Relaxed structures from a DFT study of Mn on Ga's site at the threading screw (c-type) dislocation in GaN (P63mc)

They can include metastable forms and reference structures, such as a clean host or a free molecule. Learned potentials proposed many of the starting structures, and made any amorphous part.

The defect in the dipole's cell (Ga335MnN336, charge +2, net moment 2 μB), relaxed in r2SCAN:
672
Lattice="17.5781 -19.2567 2.5678 20.6375 19.2567 -2.5087 0 0 10.3674" pbc="T T T"
N 15.384 13.3 -1.383
N 16.967 10.537 -1.334
N 23.314 10.561 -1.309
N 24.899 13.326 -1.297
N 20.14 10.552 -1.244
N 18.552 13.311 -1.187
N 21.726 13.322 -1.163
N 23.3 16.09 -0.991
Ga 13.751 8.705 -0.909
Ga 26.521 8.725 -0.902
N 20.127 16.08 -0.948
Ga 15.35 11.451 -0.792
Ga 15.346 5.957 -0.653
Ga 24.92 5.991 -0.683
Ga 16.943 8.706 -0.679
Ga 23.329 8.727 -0.672
Ga 24.926 11.471 -0.74
Ga 20.136 8.718 -0.597
Ga 18.54 11.458 -0.616
Ga 21.734 11.468 -0.6
Ga 16.945 14.203 -0.567
Ga 18.54 5.968 -0.505
Ga 21.73 5.982 -0.511
Ga 20.134 14.209 -0.46
Ga 23.324 14.217 -0.512
Ga 16.952 3.219 -0.322
Ga 20.138 3.231 -0.27
Ga 23.319 3.254 -0.331
N 4.261 3.236 -0.245
Ga 18.534 16.952 -0.239
Ga 21.712 16.961 -0.225
Ga 12.211 0.477 0.003
Ga 15.384 0.471 -0.012
Ga 18.56 0.474 0.009
Ga 21.728 0.492 0.025
Ga 24.884 0.531 0.006
N 32.825 3.204 -0.021
N 7.502 3.227 0.074
Ga 2.639 2.287 0.233
N 9.307 0.321 0.279
Ga 23.376 -2.256 0.411
Ga 5.831 2.282 0.365
Ga 34.471 2.261 0.371
N 31.229 5.964 0.44
N 28.249 -3.154 0.532
Ga 13.829 -2.286 0.469
N 9.051 5.955 0.514
Ga 26.575 -2.191 0.644
Ga 31.259 2.249 0.617
N 29.614 3.228 0.552
N 10.618 8.711 0.707
N 29.655 8.728 0.713
Ga 24.979 -5.009 0.799
N 8.959 -3.155 0.769
N 10.731 3.219 0.825
Ga 32.87 5.017 0.818
N 7.432 -5.93 0.91
Ga 12.246 -5.039 0.891
Ga 10.652 -2.275 0.902
Ga 9.049 2.398 0.883
Ga 7.394 5.038 0.884
N 28.061 5.962 0.901
N 12.219 5.951 0.982
N 13.79 8.705 1.047
Ga 10.65 -7.78 1.124
Ga 26.565 -7.779 1.096
N 26.485 8.729 1.053
Ga 28.147 -5.001 1.215
N 31.398 -3.175 1.166
Ga 8.984 7.787 1.16
N 15.388 11.449 1.161
N 24.901 11.495 1.215
N 5.819 -3.168 1.314
Ga 29.707 5.011 1.267
N 15.37 5.928 1.304
N 24.899 5.958 1.272
N 16.962 8.693 1.275
N 23.313 8.721 1.281
N 18.554 11.466 1.337
Ga 9.066 -5 1.351
N 13.796 3.148 1.441
N 26.496 3.181 1.354
Ga 10.581 5.04 1.401
N 18.548 5.937 1.449
N 21.726 5.948 1.444
N 20.137 8.708 1.356
N 21.726 11.48 1.354
N 16.977 14.226 1.386
N 23.312 14.251 1.443
Ga 7.478 -7.779 1.484
Ga 29.738 -7.788 1.459
N 34.536 -3.177 1.522
Ga 12.163 7.796 1.546
Ga 28.114 7.797 1.521
N 20.141 14.236 1.494
Ga 29.759 -2.262 1.551
N 28.821 0.573 1.594
N 16.965 3.171 1.634
N 23.322 3.182 1.625
Ga 31.336 -5.049 1.697
N 7.178 -0.381 1.686
N 20.143 3.184 1.685
Ga 13.756 10.542 1.656
Ga 26.523 10.561 1.704
N 18.554 16.993 1.714
N 21.719 17.001 1.729
Ga 5.877 -5.041 1.78
N 4.176 -0.395 1.809
Mn 28.162 2.225 1.784
Ga 26.529 5.055 1.802
Ga 15.347 7.79 1.845
Ga 24.93 7.811 1.838
Ga 15.371 13.261 1.849
Ga 7.401 -2.278 1.89
N 1.039 -0.412 1.851
N 32.935 -0.391 1.865
N 36.096 -0.417 1.917
N 29.744 -0.261 1.915
N 15.398 0.403 1.946
Ga 13.754 5.04 1.875
Ga 16.952 10.531 1.896
Ga 23.334 10.558 1.921
Ga 24.929 13.313 1.931
N 12.239 0.321 1.966
N 18.567 0.423 1.965
N 21.732 0.435 1.983
N 24.901 0.418 1.985
Ga 18.544 7.795 1.999
Ga 21.737 7.807 1.999
Ga 20.142 10.547 1.987
Ga 18.547 13.285 2.043
Ga 12.222 2.255 2.056
Ga 16.948 5.048 2.102
Ga 23.334 5.066 2.083
Ga 21.736 13.299 2.067
N 18.621 -16.023 2.247
Ga 4.25 -2.286 2.191
Ga 32.936 -2.301 2.16
N 2.63 2.349 2.189
Ga 20.14 5.058 2.166
Ga 23.324 16.052 2.236
N 15.408 -16.031 2.294
N 17.005 -2.334 2.277
N 20.196 -2.324 2.272
Ga 8.782 0.358 2.307
Ga 15.378 2.296 2.32
Ga 24.939 2.338 2.292
N 34.454 2.338 2.331
N 5.817 2.371 2.314
Ga 20.135 16.038 2.281
N 13.825 -2.35 2.423
N 23.397 -2.317 2.375
Ga 18.555 2.306 2.403
Ga 21.737 2.322 2.409
N 17.005 -13.29 2.493
N 20.218 -13.286 2.509
N 18.607 -5.071 2.485
N 21.807 -5.063 2.546
N 13.792 -13.295 2.633
N 18.61 -10.55 2.601
N 17.007 -7.813 2.623
N 20.211 -7.807 2.619
N 15.41 -5.078 2.575
N 26.624 -2.332 2.627
Ga 2.609 0.461 2.591
Ga 5.711 0.469 2.599
N 31.242 2.381 2.605
N 23.431 -13.289 2.698
N 15.402 -10.554 2.671
N 21.817 -10.547 2.687
Ga 13.848 -0.454 2.749
Ga 16.991 -0.452 2.701
Ga 20.147 -0.444 2.714
Ga 34.531 0.441 2.682
Ga 31.498 0.528 2.741
Ga 37.677 0.453 2.663
Ga 17.025 -16.974 2.795
N 13.807 -7.813 2.781
N 23.412 -7.801 2.765
N 12.22 -5.078 2.845
N 25.005 -5.061 2.756
Ga 23.275 -0.428 2.764
N 7.435 5.041 2.837
N 32.845 5.071 2.775
N 12.199 -10.54 2.889
N 25.017 -10.546 2.926
N 10.665 -2.363 2.872
N 8.981 2.226 2.852
Ga 18.603 -3.204 2.981
Ga 21.78 -3.196 3.033
Ga 26.189 -0.555 2.963
Ga 4.206 3.212 2.981
Ga 15.42 -14.228 3.111
Ga 18.61 -14.221 3.055
N 10.607 -7.772 3.081
N 26.603 -7.788 3.052
Ga 15.435 -3.211 3.06
Ga 10.805 -0.501 3.083
N 9.032 7.767 3.119
Ga 21.796 -14.22 3.15
Ga 17.015 -11.472 3.227
Ga 20.201 -11.466 3.239
Ga 17.02 -5.964 3.198
Ga 20.199 -5.956 3.187
N 28.198 -5.033 3.174
Ga 24.96 -3.208 3.222
Ga 32.879 3.199 3.197
N 29.624 5.001 3.234
Ga 15.426 -8.722 3.33
Ga 18.61 -8.715 3.253
Ga 21.793 -8.71 3.328
Ga 23.378 -5.952 3.326
N 9.011 -4.982 3.313
Ga 12.292 -3.231 3.341
Ga 7.378 3.166 3.292
Ga 13.826 -11.474 3.369
Ga 23.385 -11.465 3.408
N 7.434 -7.755 3.442
N 29.782 -7.788 3.416
Ga 13.846 -5.973 3.37
N 10.629 4.975 3.365
Ga 24.974 -8.708 3.549
N 29.918 -2.416 3.5
N 12.204 7.76 3.504
N 28.066 7.782 3.478
Ga 12.236 -8.71 3.553
Ga 26.559 -5.948 3.63
N 31.409 -5.073 3.647
N 13.789 10.535 3.612
Ga 10.649 -11.473 3.655
Ga 10.651 -5.94 3.713
N 5.847 -4.979 3.738
N 27.888 2.156 3.739
Ga 8.979 5.93 3.741
Ga 31.28 5.927 3.665
N 26.488 10.557 3.659
Ga 28.196 -3.212 3.756
Ga 29.594 3.16 3.788
N 13.797 4.993 3.833
N 26.456 5.023 3.759
N 15.376 7.77 3.8
N 24.895 7.795 3.793
N 16.966 10.539 3.849
N 15.38 13.304 3.801
Ga 9.062 -8.702 3.884
Ga 28.149 -8.709 3.883
N 7.428 -2.161 3.85
Ga 10.572 8.704 3.935
Ga 29.7 8.708 3.939
N 20.139 10.553 3.94
N 23.314 10.559 3.875
N 24.897 13.324 3.887
Ga 9.065 -3.167 3.982
N 12.251 2.189 4.005
Ga 10.606 3.169 4.049
N 23.3 5.037 4.037
N 18.552 7.782 3.952
N 21.724 7.795 3.952
N 18.548 13.314 3.997
N 21.724 13.322 4.021
Ga 29.747 -5.964 4.052
Ga 7.477 -5.936 4.137
N 32.993 -2.267 4.11
N 4.258 -2.233 4.146
N 16.964 5.015 4.056
N 20.136 5.029 4.119
Ga 28.102 5.958 4.128
N 24.848 2.269 4.247
Ga 12.161 5.946 4.21
N 20.121 16.082 4.236
N 23.296 16.09 4.193
Ga 29.817 -0.688 4.306
N 15.382 2.249 4.274
Ga 13.752 8.705 4.276
Ga 26.522 8.72 4.281
Ga 31.397 -3.296 4.404
N 18.552 2.266 4.356
N 21.716 2.276 4.362
Ga 15.349 11.454 4.391
Ga 24.926 11.469 4.444
Ga 5.892 -3.182 4.542
N 2.652 0.502 4.544
N 5.845 0.537 4.529
Ga 26.484 3.237 4.548
Ga 15.347 5.958 4.532
Ga 24.92 5.983 4.5
Ga 16.943 8.707 4.505
Ga 23.33 8.724 4.511
N 34.517 0.483 4.636
N 37.686 0.492 4.617
Ga 20.136 8.719 4.586
Ga 18.539 11.46 4.567
Ga 21.733 11.467 4.584
Ga 16.94 14.207 4.617
N 13.758 -0.501 4.704
N 16.964 -0.49 4.656
N 20.143 -0.483 4.668
N 23.296 -0.474 4.717
N 31.359 0.412 4.674
Ga 13.756 3.212 4.669
Ga 18.539 5.969 4.679
Ga 21.729 5.981 4.673
Ga 20.132 14.21 4.724
Ga 23.324 14.216 4.672
N 17.015 -16.918 4.752
Ga 34.536 -3.235 4.75
N 26.345 -0.495 4.83
Ga 23.308 3.251 4.85
N 18.591 -3.227 4.936
Ga 7.479 -0.407 4.93
Ga 27.975 0.49 4.878
N 4.254 3.242 4.939
Ga 16.952 3.219 4.862
Ga 20.133 3.231 4.915
Ga 18.526 16.955 4.945
N 18.61 -14.175 5.009
N 15.382 -3.231 5.015
N 21.796 -3.222 4.988
Ga 4.253 -0.454 5.048
N 10.428 -0.353 5.038
Ga 21.709 16.962 4.959
N 15.408 -14.182 5.066
N 21.809 -14.17 5.104
N 20.208 -5.965 5.141
Ga 1.065 -0.464 5.082
Ga 32.948 -0.517 5.106
Ga 36.108 -0.477 5.147
N 17.007 -11.443 5.181
N 20.212 -11.439 5.192
N 18.609 -8.704 5.206
N 17 -5.968 5.152
N 25.005 -3.223 5.18
Ga 12.194 0.483 5.21
Ga 15.377 0.472 5.177
Ga 18.552 0.474 5.196
Ga 21.709 0.491 5.222
N 32.817 3.21 5.158
N 13.803 -11.448 5.323
N 15.402 -8.707 5.283
N 21.815 -8.706 5.282
N 13.79 -5.965 5.326
N 23.414 -5.964 5.282
N 12.154 -3.203 5.303
Ga 24.824 0.549 5.262
N 7.495 3.23 5.257
N 23.417 -11.454 5.363
N 9.242 0.419 5.404
Ga 2.635 2.289 5.417
Ga 15.426 -16.058 5.52
Ga 18.609 -16.049 5.475
N 12.196 -8.709 5.509
N 25.016 -8.715 5.506
Ga 16.998 -2.285 5.506
Ga 20.181 -2.279 5.501
N 10.603 -11.477 5.613
N 26.616 -5.952 5.588
Ga 23.364 -2.265 5.597
Ga 5.822 2.289 5.553
Ga 34.468 2.265 5.554
N 31.225 5.952 5.623
Ga 17.014 -13.303 5.722
Ga 20.197 -13.296 5.738
N 10.587 -5.941 5.671
Ga 18.603 -5.038 5.716
N 28.239 -3.164 5.707
Ga 13.817 -2.285 5.654
N 29.553 3.179 5.748
N 9.053 5.952 5.699
Ga 18.607 -10.546 5.831
N 9.018 -8.708 5.84
N 28.197 -8.722 5.84
Ga 20.201 -7.791 5.849
Ga 15.42 -5.042 5.806
Ga 21.788 -5.032 5.776
Ga 31.258 2.27 5.806
Ga 13.831 -13.306 5.858
Ga 23.382 -13.307 5.923
Ga 15.421 -10.551 5.9
Ga 21.794 -10.546 5.916
Ga 17.015 -7.795 5.853
Ga 26.54 -2.27 5.878
N 10.619 8.709 5.891
N 29.653 8.722 5.896
Ga 13.828 -7.799 6.01
Ga 23.385 -7.789 5.995
N 29.788 -5.948 6.008
Ga 24.967 -5.028 5.995
N 8.943 -3.151 5.956
N 10.735 3.217 6.022
Ga 32.873 5.019 6.007
Ga 12.233 -10.556 6.115
N 7.429 -5.932 6.092
Ga 12.239 -5.034 6.075
Ga 10.63 -2.271 6.116
Ga 9.042 2.397 6.076
Ga 7.392 5.039 6.067
N 28.055 5.958 6.081
Ga 24.978 -10.552 6.154
N 12.221 5.95 6.166
N 13.791 8.702 6.231
N 26.484 8.725 6.236
Ga 10.648 -7.782 6.308
Ga 26.564 -7.784 6.28
N 31.377 -3.166 6.341
Ga 8.984 7.786 6.344
N 15.391 11.444 6.344
Ga 28.147 -5.009 6.398
Ga 29.702 5.012 6.438
N 24.9 11.492 6.399
Ga 9.06 -5.001 6.536
N 5.816 -3.169 6.5
N 26.489 3.167 6.502
N 15.37 5.924 6.488
N 24.899 5.951 6.454
N 16.963 8.69 6.458
N 20.137 8.707 6.539
N 23.313 8.718 6.465
N 18.554 11.465 6.52
N 21.727 11.478 6.537
Ga 29.739 -7.79 6.644
N 13.796 3.14 6.63
Ga 10.583 5.04 6.592
N 18.549 5.935 6.633
N 21.727 5.947 6.627
N 16.979 14.225 6.57
N 23.312 14.25 6.626
Ga 7.477 -7.781 6.668
N 34.523 -3.171 6.707
Ga 12.164 7.795 6.73
Ga 28.113 7.795 6.705
N 20.142 14.236 6.677
Ga 29.731 -2.24 6.759
N 16.967 3.168 6.819
N 23.329 3.182 6.808
Ga 13.758 10.54 6.84
Ga 31.331 -5.04 6.879
N 7.166 -0.381 6.864
N 28.247 0.343 6.882
N 20.148 3.18 6.87
Ga 26.522 10.558 6.887
N 18.555 16.992 6.897
N 21.72 17.001 6.913
Ga 5.875 -5.041 6.963
N 1.032 -0.411 7.037
N 4.172 -0.394 6.998
Ga 28.128 2.291 6.972
Ga 26.527 5.052 6.98
Ga 15.348 7.788 7.029
Ga 24.93 7.808 7.022
Ga 15.375 13.255 7.031
Ga 7.393 -2.266 7.078
N 32.895 -0.382 7.063
N 36.079 -0.413 7.103
N 15.401 0.397 7.132
Ga 13.753 5.035 7.06
Ga 16.953 10.528 7.08
Ga 23.334 10.556 7.104
Ga 24.928 13.309 7.114
N 29.552 -0.291 7.179
N 12.231 0.293 7.158
N 18.577 0.42 7.151
N 21.763 0.428 7.176
N 24.965 0.425 7.205
Ga 12.227 2.229 7.247
Ga 18.545 7.793 7.183
Ga 21.737 7.806 7.183
Ga 20.142 10.546 7.171
Ga 18.549 13.285 7.226
Ga 32.914 -2.3 7.348
Ga 16.949 5.046 7.286
Ga 23.334 5.065 7.269
Ga 21.737 13.298 7.25
N 18.618 -16.022 7.431
Ga 4.248 -2.286 7.374
N 2.626 2.35 7.373
Ga 20.142 5.055 7.35
Ga 23.325 16.051 7.42
N 15.405 -16.03 7.477
N 17.009 -2.336 7.461
N 20.201 -2.324 7.456
Ga 8.801 0.345 7.499
Ga 15.38 2.291 7.505
Ga 24.94 2.337 7.494
N 34.449 2.341 7.513
N 5.81 2.372 7.502
Ga 20.136 16.038 7.464
N 13.829 -2.363 7.605
N 23.406 -2.316 7.554
Ga 18.559 2.303 7.587
Ga 21.744 2.316 7.593
N 17.005 -13.29 7.676
N 20.217 -13.284 7.693
N 18.609 -5.071 7.669
N 21.808 -5.059 7.73
N 13.791 -13.296 7.816
N 18.61 -10.549 7.785
N 17.009 -7.815 7.806
N 20.212 -7.806 7.802
N 15.414 -5.082 7.758
N 26.635 -2.323 7.845
Ga 2.606 0.461 7.775
Ga 5.718 0.468 7.782
Ga 37.667 0.454 7.848
N 31.234 2.426 7.782
N 23.43 -13.288 7.88
N 15.403 -10.556 7.854
N 21.818 -10.545 7.87
N 23.413 -7.796 7.95
Ga 13.84 -0.464 7.928
Ga 16.997 -0.454 7.885
Ga 20.168 -0.444 7.898
Ga 23.351 -0.428 7.947
Ga 34.504 0.445 7.871
Ga 31.39 0.551 7.86
Ga 17.023 -16.973 7.98
N 13.809 -7.821 7.963
N 12.229 -5.096 8.027
N 25.007 -5.041 7.95
Ga 26.583 -0.411 7.975
N 8.965 2.261 8.04
N 7.425 5.057 8.021
N 32.85 5.078 7.962
N 12.196 -10.547 8.072
N 25.017 -10.547 8.109
N 10.68 -2.425 8.071
Ga 18.61 -14.22 8.239
N 26.601 -7.792 8.236
Ga 15.44 -3.215 8.242
Ga 18.608 -3.203 8.165
Ga 21.791 -3.189 8.215
Ga 4.203 3.213 8.165
Ga 15.42 -14.227 8.295
Ga 21.794 -14.217 8.334
N 10.607 -7.78 8.264
Ga 10.715 -0.544 8.276
N 9.031 7.771 8.302
Ga 17.016 -11.473 8.411
Ga 20.202 -11.465 8.422
Ga 18.611 -8.714 8.437
Ga 17.023 -5.965 8.382
Ga 20.202 -5.953 8.371
N 28.198 -5.055 8.356
Ga 24.984 -3.164 8.412
Ga 32.885 3.203 8.388
N 29.635 5.051 8.393
Ga 15.428 -8.725 8.513
Ga 21.794 -8.707 8.512
Ga 23.383 -5.942 8.51
N 9.01 -5.002 8.495
Ga 12.305 -3.252 8.533
Ga 7.374 3.181 8.467
Ga 13.827 -11.475 8.552
Ga 23.384 -11.464 8.592
N 7.433 -7.762 8.625
N 29.784 -7.793 8.6
Ga 13.851 -5.983 8.553
N 10.627 4.978 8.551
Ga 12.237 -8.715 8.736
Ga 24.972 -8.708 8.733
N 29.918 -2.488 8.695
N 12.203 7.76 8.688
N 28.067 7.795 8.662
Ga 10.647 -11.477 8.837
Ga 26.553 -5.951 8.811
N 31.415 -5.085 8.83
Ga 31.289 5.949 8.849
N 13.789 10.535 8.796
N 26.488 10.562 8.843
Ga 10.655 -5.948 8.895
N 5.846 -4.987 8.921
Ga 28.182 -3.237 8.935
N 27.958 2.306 8.918
N 26.458 5.046 8.936
Ga 8.976 5.934 8.922
N 7.433 -2.185 9.036
Ga 29.66 3.241 9.001
N 13.794 4.992 9.016
N 15.375 7.769 8.984
N 24.894 7.803 8.975
Ga 9.062 -8.706 9.067
Ga 28.149 -8.71 9.066
N 18.552 7.781 9.136
N 21.724 7.795 9.135
Ga 10.571 8.705 9.118
Ga 29.703 8.715 9.123
Ga 29.75 -5.968 9.235
Ga 9.077 -3.187 9.155
N 12.239 2.182 9.194
Ga 10.567 3.152 9.193
N 16.964 5.015 9.24
N 23.302 5.041 9.221
Ga 7.476 -5.944 9.321
N 32.99 -2.272 9.295
N 4.26 -2.237 9.329
Ga 29.733 -0.691 9.268
N 20.137 5.029 9.303
Ga 28.107 5.974 9.312
N 24.879 2.297 9.444
Ga 12.157 5.943 9.393
N 15.38 2.25 9.458
N 18.555 2.267 9.541
N 21.726 2.279 9.545
Ga 31.401 -3.309 9.595
Ga 5.891 -3.192 9.723
N 2.659 0.5 9.727
N 5.874 0.523 9.719
N 16.972 -0.49 9.839
N 31.314 0.403 9.82
N 34.508 0.48 9.821
N 37.686 0.491 9.801
Ga 13.75 3.211 9.848
Ga 26.512 3.279 9.765
N 17.012 -16.918 9.936
Ga 34.535 -3.234 9.932
N 13.775 -0.507 9.886
N 20.154 -0.48 9.851
N 23.321 -0.469 9.898
N 26.468 -0.408 9.98
Ga 28.066 0.646 10.003
N 18.598 -3.226 10.12
Ga 7.513 -0.441 10.093
N 15.408 -14.181 10.25
N 18.609 -14.175 10.193
N 15.392 -3.233 10.198
N 21.807 -3.216 10.173
Ga 4.262 -0.458 10.227
N 21.807 -14.168 10.288
N 17.005 -5.968 10.336
N 20.213 -5.961 10.325
Ga 1.067 -0.464 10.264
Ga 32.909 -0.504 10.259
Ga 36.102 -0.477 10.327
N 10.499 -0.431 10.263
N 17.008 -11.443 10.365
N 20.212 -11.437 10.376
N 18.611 -8.703 10.39
N 25.03 -3.188 10.372
N 13.806 -11.445 10.507
N 23.414 -11.447 10.546
N 15.405 -8.708 10.467
N 21.818 -8.701 10.466
N 13.797 -5.969 10.509
N 23.423 -5.953 10.466
N 12.178 -3.22 10.494
Ga 15.424 -16.058 10.704
Ga 18.606 -16.049 10.659
N 12.2 -8.705 10.692
N 25.017 -8.711 10.69
Ga 17.004 -2.284 10.689
Ga 20.188 -2.277 10.683
N 10.609 -11.461 10.793
N 26.621 -5.946 10.77
Ga 17.014 -13.302 10.906
Ga 20.196 -13.294 10.922
N 10.592 -5.941 10.854
Ga 18.607 -5.036 10.899
Ga 13.835 -13.302 11.044
Ga 18.607 -10.545 11.015
N 9.02 -8.703 11.023
N 28.196 -8.72 11.024
Ga 17.017 -7.794 11.037
Ga 20.202 -7.788 11.032
Ga 15.424 -5.043 10.988
Ga 21.793 -5.027 10.958
Ga 23.377 -13.299 11.108
Ga 15.424 -10.55 11.084
Ga 21.793 -10.541 11.1
Ga 13.833 -7.799 11.194
Ga 23.388 -7.782 11.177
N 29.788 -5.945 11.193
Ga 12.239 -10.549 11.3
Ga 24.977 -10.548 11.337
